Relaxed point defects in HfNI (Pmmn)

Each is one defect in a periodic cell, named by the atoms that it adds and removes. Nearby atoms may have rearranged, and its site needn't be the most stable one. Unless it was free, the lattice is the bulk crystal's, which may come from another functional.

N in place of one I atom (Hf16I15N17, charge -2), loosely relaxed in r2SCAN+rVV10:
48
Lattice="7.3984 8.1854 0 7.3984 -8.1854 0 7.3984 0 -9.4074" pbc="T T T"
N 15.722 -5.118 -9.233
N 8.324 -1.004 -9.167
N 12.022 -1.025 -9.198
N 15.723 -1.047 -9.165
N 19.423 -1.025 -9.197
N 12.092 -5.117 -9.142
N 11.952 3.067 -9.142
N 15.721 3.068 -8.844
Hf 15.722 -3.087 -8.654
Hf 8.322 1.036 -8.653
Hf 11.998 -3.117 -8.64
Hf 12.047 1.067 -8.64
Hf 19.398 1.067 -8.641
Hf 12.046 5.068 -8.641
Hf 15.72 1.008 -8.528
Hf 15.722 5.127 -8.53
I 13.884 -3.066 -6.36
I 10.173 1.014 -6.356
I 6.478 1.105 -6.352
I 10.16 5.03 -6.354
I 10.209 -3.066 -6.279
I 17.617 0.926 -6.28
I 13.828 1.005 -6.273
I 13.837 5.197 -6.281
I 8.321 -5.113 -3.192
I 12.138 -5.123 -3.139
I 15.724 -1.206 -3.132
I 4.623 -1.025 -3.141
I 12.021 -1.025 -3.144
I 8.325 -0.837 -3.129
I 11.911 3.067 -3.139
N 8.319 3.071 -2.135
Hf 6.781 3.067 -0.965
Hf 9.862 3.066 -0.97
Hf 6.437 -5.118 -0.871
Hf 10.209 -5.119 -0.873
Hf 2.773 -1.043 -0.84
Hf 6.475 -1.008 -0.837
Hf 10.173 -1.008 -0.837
Hf 13.873 -1.043 -0.841
N 6.474 -3.066 -0.323
N 10.173 -3.067 -0.322
N 2.774 1.015 -0.323
N 13.872 1.015 -0.323
N 6.506 5.115 -0.251
N 10.14 5.115 -0.251
N 6.506 1.018 -0.25
N 10.14 1.02 -0.249

N in place of one I atom (Hf16I15N17, charge -1, atomic moments summing to 0.7 μB), relaxed in r2SCAN+rVV10:
48
Lattice="7.3984 8.1854 0 7.3984 -8.1854 0 7.3984 0 -9.4074" pbc="T T T"
N 15.721 -5.119 -9.257
N 12.048 -5.118 -9.189
N 8.323 -1.004 -9.173
N 12.023 -1.026 -9.19
N 15.722 -1.048 -9.17
N 19.421 -1.026 -9.19
N 11.997 3.067 -9.189
N 15.721 3.067 -8.925
Hf 15.722 -3.095 -8.656
Hf 8.323 1.043 -8.655
Hf 12.012 -3.1 -8.628
Hf 12.033 1.049 -8.628
Hf 19.412 1.049 -8.628
Hf 12.032 5.085 -8.628
Hf 15.722 0.981 -8.535
Hf 15.721 5.153 -8.536
I 13.886 -3.033 -6.359
I 10.168 0.978 -6.36
I 6.483 1.125 -6.356
I 10.16 5.002 -6.358
I 10.204 -3.108 -6.283
I 17.608 0.913 -6.284
I 13.84 1.055 -6.28
I 13.842 5.217 -6.285
I 8.321 -5.119 -3.199
I 12.189 -5.11 -3.156
I 11.853 3.072 -3.161
I 15.72 -1.224 -3.134
I 4.627 -1.017 -3.139
I 12.025 -1.019 -3.142
I 8.32 -0.833 -3.131
N 8.323 3.069 -2.065
Hf 6.436 -5.118 -0.898
Hf 10.209 -5.119 -0.897
Hf 6.665 3.067 -0.873
Hf 9.981 3.067 -0.873
Hf 2.776 -1.039 -0.847
Hf 6.472 -1.013 -0.845
Hf 10.175 -1.014 -0.846
Hf 13.87 -1.038 -0.847
N 6.47 -3.073 -0.324
N 10.177 -3.072 -0.324
N 2.779 1.021 -0.324
N 13.867 1.02 -0.324
N 6.496 1.013 -0.234
N 10.15 1.014 -0.234
N 6.496 5.12 -0.234
N 10.15 5.121 -0.234

N in place of one Hf atom (Hf15I16N17, charge +1), loosely relaxed in r2SCAN+rVV10:
48
Lattice="7.3984 8.1854 0 7.3984 -8.1854 0 7.3984 0 -9.4074" pbc="T T T"
N 12.031 -5.19 -9.278
N 8.337 -1.153 -9.215
N 15.541 -5.38 -9.081
N 12.064 -1.094 -9.131
N 15.718 -1.055 -9.092
N 19.45 -1.03 -9.145
N 15.726 3.036 -9.146
N 12.06 3.059 -9.129
N 14.901 -6.441 -8.858
Hf 11.981 -3.08 -8.573
Hf 11.991 0.984 -8.565
Hf 19.346 0.996 -8.567
Hf 15.717 -2.996 -8.524
Hf 15.69 1.006 -8.532
Hf 12.02 5.086 -8.533
Hf 15.76 5.107 -8.538
I 6.828 0.819 -6.556
I 13.876 -3.452 -6.313
I 10.221 -2.778 -6.292
I 17.788 1.258 -6.253
I 10.276 1.374 -6.314
I 13.88 4.898 -6.288
I 10.172 5.449 -6.265
I 13.989 0.778 -6.222
I 11.905 3.537 -3.227
I 8.324 -5.509 -3.066
I 12.002 -4.75 -3.064
I 8.382 -1.402 -3.056
I 15.743 -1.409 -3.09
I 4.703 -0.692 -3.13
I 8.293 2.673 -3.101
I 12.066 -0.516 -3.008
Hf 6.274 -4.96 -1.079
Hf 10.114 3.045 -0.855
Hf 10.292 -5.237 -0.837
Hf 10.189 -1.06 -0.801
Hf 13.99 -1.143 -0.783
Hf 2.713 -0.989 -0.801
Hf 6.45 -1.02 -0.835
Hf 6.491 3.04 -0.807
N 2.998 1 -0.408
N 6.515 -3.114 -0.282
N 6.629 -7.004 -0.232
N 10.107 -3.161 -0.168
N 6.501 0.991 -0.221
N 10.15 0.972 -0.207
N 10.2 5.047 -0.229
N 6.463 5.078 -0.225

N in place of one Hf atom (Hf15I16N17, charge +3), loosely relaxed in r2SCAN+rVV10:
48
Lattice="7.3984 8.1854 0 7.3984 -8.1854 0 7.3984 0 -9.4074" pbc="T T T"
N 19.377 2.97 -9.355
N 8.309 -1.15 -9.217
N 14.994 -6.256 -9.119
N 12.041 -1.115 -9.147
N 15.674 -1.05 -9.083
N 19.452 -0.981 -9.109
N 15.675 3.03 -9.1
N 12.048 3.066 -9.068
N 15.806 -5.45 -8.843
Hf 11.94 -3.089 -8.575
Hf 11.997 0.951 -8.596
Hf 19.191 1.017 -8.567
Hf 15.693 -2.977 -8.536
Hf 15.625 1.003 -8.485
Hf 12.002 5.111 -8.487
Hf 15.735 5.116 -8.497
I 13.839 -3.65 -6.387
I 10.207 -2.852 -6.267
I 10.083 5.395 -6.27
I 7.5 0.563 -6.17
I 13.791 0.857 -6.184
I 17.761 1.198 -6.198
I 13.839 4.93 -6.243
I 10.203 1.115 -6.113
I 11.731 3.748 -3.306
I 12.006 -4.679 -3.081
I 15.699 -1.413 -3.114
I 4.703 -0.622 -3.138
I 8.238 2.694 -3.073
I 8.258 -5.513 -2.996
I 8.421 -1.456 -3.045
I 12.072 -0.286 -2.913
Hf 6.072 -4.859 -1.273
Hf 10.375 -5.21 -0.858
Hf 6.421 -1.026 -0.868
Hf 10.022 3.065 -0.859
Hf 13.972 -1.188 -0.795
Hf 10.148 -1.074 -0.795
Hf 2.683 -0.994 -0.829
Hf 6.465 3.053 -0.785
N 6.489 -3.15 -0.35
N 3.003 1.007 -0.424
N 10.1 -3.135 -0.157
N 6.464 0.983 -0.207
N 10.073 0.975 -0.157
N 10.152 5.043 -0.212
N 6.432 5.081 -0.202
N 6.717 -6.953 -0.119

N in place of one Hf atom (Hf15I16N17, charge -1), loosely relaxed in r2SCAN+rVV10:
48
Lattice="7.3984 8.1854 0 7.3984 -8.1854 0 7.3984 0 -9.4074" pbc="T T T"
N 8.322 -1.096 -9.25
N 11.927 -5.101 -9.198
N 12.082 -1.076 -9.152
N 12.111 3.077 -9.16
N 15.717 3.063 -9.161
N 15.722 -1.042 -9.118
N 19.388 -1.048 -9.143
N 15.819 -5.366 -8.707
Hf 11.995 -3.08 -8.565
Hf 12.041 0.97 -8.601
Hf 15.723 1.026 -8.586
Hf 19.403 1.004 -8.613
Hf 12.065 5.124 -8.575
Hf 15.714 5.174 -8.584
Hf 15.726 -2.944 -8.548
N 8.341 1.801 -8.205
I 10.181 -3.442 -6.294
I 13.889 -2.731 -6.272
I 10.304 0.648 -6.318
I 17.532 0.633 -6.301
I 6.337 1.319 -6.307
I 13.926 1.429 -6.308
I 10.185 4.726 -6.32
I 13.884 5.464 -6.31
I 12.089 -5.389 -3.195
I 11.912 2.758 -3.222
I 4.626 -1.369 -3.094
I 12.01 -1.351 -3.092
I 8.317 -0.759 -3.105
I 15.715 -0.706 -3.132
I 8.292 3.381 -3.143
I 8.333 -4.862 -2.977
Hf 6.172 -5.196 -0.996
Hf 10.458 -5.204 -0.943
Hf 6.462 -1.052 -0.834
Hf 10.202 -1.054 -0.831
Hf 2.703 -0.961 -0.81
Hf 13.946 -0.94 -0.812
Hf 6.527 3.08 -0.832
Hf 10.101 3.083 -0.846
N 3.052 1.049 -0.473
N 13.622 1.075 -0.471
N 6.519 0.984 -0.3
N 10.132 1.003 -0.295
N 6.469 5.107 -0.253
N 6.555 -3.189 -0.209
N 10.127 -3.143 -0.225
N 10.183 5.109 -0.24

N in place of one Hf atom (Hf15I16N17, charge -3), loosely relaxed in r2SCAN+rVV10:
48
Lattice="7.3984 8.1854 0 7.3984 -8.1854 0 7.3984 0 -9.4074" pbc="T T T"
N 8.355 -1.176 -9.183
N 15.587 -5.241 -9.149
N 12.001 -5.131 -9.142
N 12.052 -1.068 -9.054
N 15.723 -1.08 -9.092
N 19.474 -1.013 -9.114
N 15.729 3.018 -9.128
N 12.03 3.062 -9.119
Hf 15.693 -3.202 -8.658
Hf 11.998 -3.086 -8.557
Hf 12.009 5.083 -8.589
Hf 12.005 0.988 -8.526
Hf 15.738 0.983 -8.541
Hf 19.584 1.044 -8.52
Hf 15.748 5.084 -8.549
I 13.879 -3.146 -6.305
I 10.252 1.032 -6.301
I 17.591 1.08 -6.314
I 10.146 5.134 -6.317
I 13.849 5.069 -6.276
I 10.187 -3.04 -6.242
I 6.429 0.978 -6.209
I 13.995 0.975 -6.192
I 8.361 -4.57 -3.158
I 11.957 2.756 -3.171
I 12.034 -5.388 -3.08
I 4.655 -1.33 -3.053
I 15.73 -0.656 -3.069
I 8.306 3.397 -3.063
I 12.029 -1.317 -3.036
I 8.347 -0.634 -3.037
Hf 6.367 -5.045 -0.961
Hf 10.152 -5.286 -0.807
Hf 2.735 -0.995 -0.756
Hf 6.467 -1.028 -0.755
Hf 6.466 3.035 -0.769
Hf 10.174 3.021 -0.78
Hf 10.201 -1.024 -0.737
Hf 13.992 -1.042 -0.729
N 7.814 -6.431 -0.535
N 3.098 0.969 -0.441
N 6.433 -3.066 -0.263
N 6.573 -7.089 -0.169
N 10.165 -3.126 -0.233
N 6.498 1.002 -0.2
N 10.18 0.99 -0.199
N 6.471 5.077 -0.226
N 10.194 5.053 -0.212

N in place of one Hf atom (Hf15I16N17, charge -5), loosely relaxed in r2SCAN+rVV10:
48
Lattice="7.3984 8.1854 0 7.3984 -8.1854 0 7.3984 0 -9.4074" pbc="T T T"
N 15.72 7.03 -9.308
N 15.722 3.051 -9.16
N 12.025 -5.137 -9.085
N 12.079 -1.107 -9.098
N 19.377 -1.095 -9.07
N 15.729 -0.999 -9.146
N 12.016 3.035 -9.046
N 15.727 -4.99 -8.791
Hf 12.065 -3.115 -8.574
Hf 12 0.941 -8.617
Hf 15.725 1.021 -8.576
Hf 19.452 0.975 -8.618
Hf 11.991 5.073 -8.558
Hf 15.719 5.124 -8.62
Hf 15.732 -3.069 -8.55
I 10.218 0.687 -6.408
I 6.424 1.333 -6.381
I 10.174 -3.424 -6.281
I 17.508 0.663 -6.253
I 13.931 5.478 -6.287
I 13.885 -2.711 -6.244
I 13.951 1.429 -6.242
I 10.214 4.847 -6.218
I 4.663 -1.316 -3.107
I 11.988 -1.32 -3.097
I 15.698 -0.76 -3.15
I 8.307 -0.71 -3.093
I 12.021 2.883 -3.071
I 8.301 3.307 -3.069
I 12.006 -5.288 -3.049
I 8.313 -4.755 -3.032
Hf 6.473 -1.07 -0.779
Hf 10.192 -1.065 -0.768
Hf 2.739 -1.008 -0.813
Hf 13.901 -1.005 -0.807
Hf 6.411 3.042 -0.751
Hf 10.228 3.049 -0.767
Hf 6.632 -5.291 -0.683
Hf 10.037 -5.294 -0.682
N 3.251 0.918 -0.642
N 13.411 0.922 -0.641
N 6.482 -3.085 -0.251
N 10.182 -3.081 -0.243
N 6.501 0.994 -0.231
N 10.154 1.009 -0.235
N 6.427 5.056 -0.21
N 10.221 5.067 -0.213
N 8.335 -6.247 -0.002

N in place of one Hf atom (Hf15I16N17, charge +2, atomic moments summing to 0.7 μB), loosely relaxed in r2SCAN+rVV10:
48
Lattice="7.3984 8.1854 0 7.3984 -8.1854 0 7.3984 0 -9.4074" pbc="T T T"
N 19.45 2.943 -9.301
N 15.038 -6.288 -9.198
N 8.345 -1.162 -9.222
N 12.065 -1.109 -9.127
N 15.71 -1.047 -9.101
N 19.494 -0.99 -9.143
N 15.716 3.024 -9.124
N 12.081 3.066 -9.106
N 15.81 -5.464 -8.874
Hf 11.98 -3.085 -8.558
Hf 15.74 -2.958 -8.558
Hf 11.988 0.971 -8.569
Hf 15.666 0.997 -8.493
Hf 19.31 0.99 -8.464
Hf 12.04 5.105 -8.521
Hf 15.774 5.101 -8.516
I 13.908 -3.443 -6.355
I 10.231 -2.853 -6.267
I 6.494 0.784 -6.276
I 10.176 1.137 -6.3
I 13.889 4.873 -6.277
I 10.157 5.421 -6.295
I 13.88 0.816 -6.192
I 17.626 1.218 -6.193
I 11.797 3.644 -3.294
I 12.06 -4.751 -3.123
I 8.412 -1.353 -3.071
I 15.741 -1.41 -3.122
I 4.685 -0.694 -3.12
I 8.298 2.655 -3.085
I 8.291 -5.458 -3.023
I 12.08 -0.393 -2.982
Hf 6.125 -4.868 -1.232
Hf 10.415 -5.205 -0.894
Hf 6.442 -1.009 -0.858
Hf 14.011 -1.198 -0.813
Hf 2.729 -1.001 -0.817
Hf 10.208 -1.03 -0.806
Hf 6.509 3.029 -0.805
Hf 10.091 3.017 -0.838
N 3.039 1.012 -0.464
N 6.521 -3.139 -0.342
N 6.783 -6.995 -0.226
N 10.139 -3.134 -0.193
N 6.493 0.984 -0.213
N 10.208 5.019 -0.214
N 6.474 5.067 -0.231
N 10.134 0.969 -0.129

N in place of one Hf atom (Hf15I16N17, charge -2, atomic moments summing to 0.7 μB), loosely relaxed in r2SCAN+rVV10:
48
Lattice="7.3984 8.1854 0 7.3984 -8.1854 0 7.3984 0 -9.4074" pbc="T T T"
N 15.714 7.025 -9.261
N 15.727 -5.347 -9.163
N 11.983 -5.134 -9.208
N 12.053 3.036 -9.159
N 15.721 3.031 -9.198
N 12.055 -1.099 -9.146
N 15.72 -1.054 -9.104
N 19.396 -1.086 -9.14
Hf 12 -3.113 -8.575
Hf 11.993 0.94 -8.58
Hf 15.728 1.011 -8.583
Hf 19.444 0.979 -8.631
Hf 12.032 5.074 -8.572
Hf 15.711 5.117 -8.6
Hf 15.694 -3 -8.531
N 15.752 -5.369 -7.944
I 6.459 1.36 -6.469
I 10.188 -3.499 -6.313
I 13.851 -2.671 -6.269
I 10.32 0.577 -6.324
I 17.568 0.631 -6.302
I 13.978 1.441 -6.306
I 10.225 4.836 -6.26
I 13.903 5.495 -6.319
I 11.962 2.755 -3.181
I 12.047 -5.459 -3.144
I 8.33 -4.805 -3.073
I 4.636 -1.385 -3.076
I 11.986 -1.41 -3.073
I 8.314 -0.738 -3.08
I 15.706 -0.718 -3.128
I 8.304 3.376 -3.133
Hf 10.329 -5.271 -0.896
Hf 6.324 -5.221 -0.929
Hf 6.45 -1.065 -0.803
Hf 10.192 -1.086 -0.799
Hf 2.694 -1.005 -0.808
Hf 13.941 -0.996 -0.81
Hf 6.484 3.037 -0.824
Hf 10.146 3.047 -0.848
N 13.652 1.014 -0.484
N 3.015 0.986 -0.45
N 6.498 0.967 -0.26
N 10.152 0.981 -0.283
N 6.517 -3.154 -0.2
N 10.115 -3.159 -0.2
N 6.448 5.054 -0.241
N 10.193 5.067 -0.246

I in place of one N atom (Hf16I17N15, charge +2), loosely relaxed in r2SCAN+rVV10:
48
Lattice="7.3984 8.1854 0 7.3984 -8.1854 0 7.3984 0 -9.4074" pbc="T T T"
N 8.324 -1.148 -9.261
N 12.031 -1.037 -9.283
N 19.417 -1.035 -9.281
N 15.723 -0.896 -9.27
N 15.723 3.068 -9.305
N 11.995 -5.125 -9.198
N 12.054 3.061 -9.194
Hf 12.018 -3.042 -8.594
Hf 12.024 0.989 -8.595
Hf 19.424 0.991 -8.593
Hf 15.723 1.088 -8.629
Hf 15.725 5.044 -8.637
Hf 12.032 5.146 -8.592
Hf 15.723 -2.729 -8.518
Hf 8.324 0.688 -8.529
I 15.749 -5.111 -7.129
I 10.152 -3.309 -6.386
I 17.561 1.243 -6.373
I 13.889 1.255 -6.373
I 13.909 4.897 -6.382
I 13.69 -2.398 -6.298
I 10.34 0.331 -6.311
I 6.321 0.354 -6.307
I 10.362 5.796 -6.299
I 12.014 -4.762 -3.178
I 8.323 -1.409 -3.175
I 15.717 -1.327 -3.176
I 4.611 -0.639 -3.167
I 12.044 -0.642 -3.17
I 8.323 2.707 -3.216
I 12.033 3.424 -3.182
I 8.326 -5.43 -2.967
Hf 6.285 -5.104 -0.904
Hf 10.364 -5.103 -0.897
Hf 2.791 -1.066 -0.935
Hf 13.858 -1.068 -0.934
Hf 6.455 -0.974 -0.944
Hf 10.196 -0.973 -0.943
Hf 6.481 3.066 -0.934
Hf 10.169 3.065 -0.935
N 6.452 1.024 -0.323
N 10.199 1.025 -0.323
N 6.453 5.107 -0.325
N 10.198 5.106 -0.326
N 6.576 -3.131 -0.232
N 10.077 -3.127 -0.23
N 2.688 1.065 -0.226
N 13.963 1.069 -0.225

I in place of one N atom (Hf16I17N15, charge +3, atomic moments summing to 0.7 μB), relaxed in r2SCAN+rVV10:
48
Lattice="7.3984 8.1854 0 7.3984 -8.1854 0 7.3984 0 -9.4074" pbc="T T T"
N 12.033 -1.042 -9.294
N 19.419 -1.036 -9.292
N 15.721 3.067 -9.265
N 11.974 -5.128 -9.216
N 8.323 -1.109 -9.239
N 15.721 -0.938 -9.243
N 12.075 3.058 -9.208
Hf 12.019 -3.051 -8.612
Hf 12.025 0.99 -8.609
Hf 19.428 0.996 -8.61
Hf 15.719 1.064 -8.623
Hf 12.035 5.141 -8.61
Hf 15.719 5.063 -8.633
Hf 15.722 -2.798 -8.535
Hf 8.324 0.753 -8.545
I 8.404 3.077 -6.894
I 13.878 4.869 -6.353
I 10.166 -3.352 -6.349
I 13.712 -2.329 -6.333
I 17.737 -2.255 -6.338
I 10.312 0.209 -6.345
I 6.338 0.291 -6.336
I 13.868 1.283 -6.345
I 17.573 1.303 -6.338
I 12.074 -4.728 -3.21
I 8.325 -1.422 -3.171
I 15.723 -1.36 -3.171
I 4.609 -0.606 -3.166
I 12.04 -0.603 -3.164
I 8.317 2.635 -3.176
I 11.977 3.469 -3.218
I 8.321 -5.433 -2.993
Hf 6.237 -5.105 -0.985
Hf 10.409 -5.105 -0.97
Hf 2.782 -1.059 -0.934
Hf 13.868 -1.057 -0.937
Hf 6.464 -0.984 -0.944
Hf 10.186 -0.982 -0.94
Hf 6.499 3.063 -0.925
Hf 10.146 3.063 -0.925
N 6.466 1.01 -0.313
N 10.181 1.012 -0.305
N 6.466 5.116 -0.319
N 10.181 5.114 -0.31
N 6.571 -3.174 -0.243
N 10.083 -3.166 -0.238
N 2.695 1.096 -0.234
N 13.958 1.103 -0.238

I in place of one N atom (Hf16I17N15, charge +1, atomic moments summing to 0.6 μB), relaxed in r2SCAN+rVV10:
48
Lattice="7.3984 8.1854 0 7.3984 -8.1854 0 7.3984 0 -9.4074" pbc="T T T"
N 12.027 -1.032 -9.278
N 19.421 -1.03 -9.278
N 15.723 3.071 -9.272
N 12.012 -5.122 -9.214
N 8.325 -1.087 -9.221
N 15.723 -0.952 -9.225
N 12.037 3.064 -9.209
Hf 12.019 -3.052 -8.616
Hf 15.722 -2.88 -8.58
Hf 8.324 0.833 -8.578
Hf 12.022 1.005 -8.611
Hf 19.426 1.007 -8.613
Hf 15.724 1.061 -8.623
Hf 12.03 5.136 -8.613
Hf 15.724 5.072 -8.633
I 8.357 3.083 -6.901
I 10.161 -3.31 -6.389
I 13.881 1.255 -6.375
I 17.57 1.259 -6.376
I 13.895 4.885 -6.386
I 13.674 -2.374 -6.34
I 6.306 0.333 -6.344
I 10.353 0.305 -6.347
I 10.386 5.834 -6.337
I 12.025 -4.775 -3.177
I 8.324 -1.399 -3.161
I 15.722 -1.332 -3.162
I 8.322 2.677 -3.165
I 12.018 3.408 -3.181
I 8.326 -5.434 -3.084
I 4.613 -0.655 -3.148
I 12.037 -0.659 -3.148
Hf 6.36 -5.105 -0.931
Hf 10.29 -5.105 -0.924
Hf 2.78 -1.046 -0.909
Hf 6.466 -0.992 -0.913
Hf 10.184 -0.993 -0.912
Hf 13.87 -1.046 -0.908
Hf 6.479 3.067 -0.908
Hf 10.169 3.066 -0.91
N 6.541 -3.121 -0.259
N 10.11 -3.118 -0.257
N 6.465 1.019 -0.314
N 10.185 1.02 -0.315
N 2.712 1.068 -0.253
N 13.939 1.07 -0.255
N 6.467 5.115 -0.322
N 10.183 5.115 -0.324

I in place of one Hf atom (Hf15I17N16, charge +1), loosely relaxed in r2SCAN+rVV10:
48
Lattice="7.3984 8.1854 0 7.3984 -8.1854 0 7.3984 0 -9.4074" pbc="T T T"
N 12.044 -5.145 -9.179
N 15.726 -5.136 -9.17
N 8.328 -1.03 -9.176
N 12.014 -1.037 -9.168
N 15.726 -1.035 -9.153
N 19.438 -1.036 -9.168
N 12.008 3.041 -9.177
N 15.727 3.056 -9.152
Hf 12.027 -3.082 -8.567
Hf 15.725 -3.063 -8.557
Hf 15.727 1.005 -8.567
Hf 12.028 5.104 -8.565
Hf 15.727 5.074 -8.551
I 8.327 1.021 -8.548
Hf 12.029 1.009 -8.543
Hf 19.422 1.007 -8.541
I 10.186 -3.178 -6.287
I 13.873 -2.973 -6.292
I 17.538 0.915 -6.305
I 13.912 1.107 -6.298
I 10.18 5.02 -6.292
I 13.874 5.204 -6.287
I 10.307 0.94 -6.186
I 6.338 1.137 -6.187
I 8.321 -5.46 -3.129
I 12.052 -4.743 -3.123
I 8.329 -1.353 -3.093
I 15.73 -1.418 -3.131
I 4.639 -0.656 -3.098
I 12.02 -0.657 -3.103
I 8.331 2.713 -3.096
I 12.006 3.438 -3.123
Hf 6.449 -5.075 -0.876
Hf 10.205 -5.074 -0.878
Hf 2.795 -1.095 -0.867
Hf 13.861 -1.097 -0.869
Hf 6.479 -1.024 -0.835
Hf 10.175 -1.026 -0.836
Hf 6.48 3.041 -0.835
Hf 10.175 3.04 -0.836
N 6.485 -3.083 -0.249
N 10.171 -3.081 -0.248
N 2.685 1.008 -0.245
N 6.47 1.006 -0.23
N 10.186 1.007 -0.23
N 13.969 1.004 -0.246
N 6.483 5.091 -0.239
N 10.172 5.093 -0.241

I in place of one Hf atom (Hf15I17N16, charge -3), loosely relaxed in r2SCAN+rVV10:
48
Lattice="7.3984 8.1854 0 7.3984 -8.1854 0 7.3984 0 -9.4074" pbc="T T T"
N 15.699 -5.02 -9.218
N 12.077 -1.016 -9.156
N 15.741 -0.996 -9.213
N 15.754 3.09 -9.173
N 12.033 -5.082 -9.12
N 19.386 -1.045 -9.145
N 12.036 3.081 -9.112
Hf 15.721 -3.08 -8.623
Hf 12.064 -3.049 -8.601
Hf 12.009 1.039 -8.572
Hf 15.754 1.03 -8.63
Hf 19.467 1.045 -8.643
Hf 12.006 5.108 -8.57
Hf 15.743 5.102 -8.611
I 7.799 -0.129 -7.665
I 10.174 -3.242 -6.296
I 13.861 -2.706 -6.325
I 17.583 0.698 -6.347
I 14.063 1.117 -6.317
I 10.111 4.981 -6.299
I 13.806 4.898 -6.248
I 10.555 1.155 -6.091
I 13.586 -6.43 -5.994
I 8.338 -1.291 -3.156
I 15.748 -1.312 -3.161
I 4.69 -0.756 -3.176
I 8.361 -5.414 -3.128
I 12.022 -0.864 -3.146
I 8.337 2.824 -3.09
I 12.033 3.384 -3.104
I 12.025 -4.796 -3.039
Hf 13.829 -0.963 -0.865
Hf 2.88 -0.947 -0.893
Hf 6.543 -5.166 -0.825
Hf 10.093 -5.204 -0.757
Hf 6.492 -1.003 -0.84
Hf 10.201 -1.039 -0.832
Hf 6.451 3.089 -0.791
Hf 10.234 3.101 -0.817
N 13.576 1.035 -0.607
N 2.992 1 -0.387
N 10.185 -3.058 -0.251
N 6.465 -3.029 -0.283
N 6.503 1.046 -0.269
N 10.211 1.041 -0.288
N 10.219 5.127 -0.25
N 6.463 5.115 -0.2
N 8.384 7.056 -0.035

I in place of one Hf atom (Hf15I17N16, charge -2, atomic moments summing to 0.7 μB), loosely relaxed in r2SCAN+rVV10:
48
Lattice="7.3984 8.1854 0 7.3984 -8.1854 0 7.3984 0 -9.4074" pbc="T T T"
N 8.361 -1.094 -9.334
N 12.01 -5.093 -9.154
N 15.714 -5.021 -9.211
N 12.07 -1.036 -9.183
N 15.731 -1.007 -9.224
N 15.738 3.081 -9.196
N 19.398 -1.041 -9.135
N 12.05 3.077 -9.12
Hf 12.051 -3.063 -8.61
Hf 15.723 -3.087 -8.612
Hf 12.045 1.026 -8.621
Hf 15.738 1.023 -8.649
Hf 19.417 1.049 -8.613
Hf 12.006 5.103 -8.572
Hf 15.739 5.074 -8.605
I 8.081 0.118 -7.676
I 10.165 -3.342 -6.302
I 13.852 -2.594 -6.336
I 17.509 0.614 -6.342
I 14.01 1.347 -6.323
I 10.109 4.833 -6.297
I 13.819 5.211 -6.266
I 13.51 -6.399 -6.067
I 10.593 0.948 -6.045
I 8.361 -1.33 -3.157
I 4.674 -0.762 -3.177
I 8.354 -5.462 -3.103
I 12.009 -4.772 -3.055
I 15.742 -1.346 -3.13
I 12.036 -0.831 -3.131
I 8.329 2.792 -3.12
I 12.05 3.354 -3.11
Hf 2.86 -0.956 -0.893
Hf 6.49 -1.036 -0.861
Hf 13.81 -0.974 -0.861
Hf 6.555 -5.185 -0.797
Hf 10.1 -5.205 -0.761
Hf 10.19 -1.05 -0.83
Hf 6.447 3.093 -0.824
Hf 10.217 3.092 -0.847
N 2.994 0.996 -0.383
N 13.647 1.002 -0.429
N 6.462 -3.055 -0.278
N 6.498 1.029 -0.304
N 10.185 1.035 -0.299
N 10.191 5.126 -0.259
N 10.191 -3.059 -0.242
N 6.47 5.117 -0.224

Hf in place of one N atom (Hf17I16N15, charge +1), loosely relaxed in r2SCAN+rVV10:
48
Lattice="7.3984 8.1854 0 7.3984 -8.1854 0 7.3984 0 -9.4074" pbc="T T T"
N 12.044 -1.01 -9.181
N 19.447 -1.039 -9.183
N 12.085 3.069 -9.215
N 15.731 3.068 -9.18
N 12.026 -5.116 -9.086
N 8.338 -1.016 -9.145
N 15.743 -1.031 -9.148
Hf 11.936 -3.028 -8.55
Hf 12.08 1.028 -8.613
Hf 15.737 1.04 -8.628
Hf 19.336 0.98 -8.557
Hf 12.081 5.112 -8.612
Hf 15.736 5.097 -8.632
Hf 15.825 -2.964 -8.497
Hf 8.426 0.919 -8.508
Hf 13.886 -5.114 -7.892
I 10.158 -3.074 -6.297
I 10.24 1.033 -6.275
I 13.891 1.049 -6.337
I 17.565 1.055 -6.298
I 10.241 5.136 -6.272
I 13.902 5.052 -6.34
I 6.489 0.768 -6.16
I 13.894 -2.851 -6.134
I 11.885 3.127 -3.259
I 12.024 -5.072 -3.171
I 8.311 3.04 -3.154
I 8.379 -5.161 -3.147
I 8.335 -1.143 -3.1
I 4.671 -1.03 -3.1
I 15.733 -0.977 -3.105
I 12.066 -0.912 -3.106
Hf 6.343 -5.117 -1.153
Hf 10.31 -5.114 -0.896
Hf 2.798 -1.009 -0.862
Hf 10.193 -1.036 -0.863
Hf 6.536 3.067 -0.889
Hf 10.255 3.07 -0.852
Hf 6.501 -1.087 -0.79
Hf 13.9 -0.968 -0.797
N 10.179 -3.119 -0.255
N 6.504 0.995 -0.319
N 10.154 0.997 -0.315
N 2.78 1.075 -0.258
N 6.504 5.14 -0.324
N 10.154 5.142 -0.314
N 6.549 -6.98 -0.086
N 6.549 -3.25 -0.068
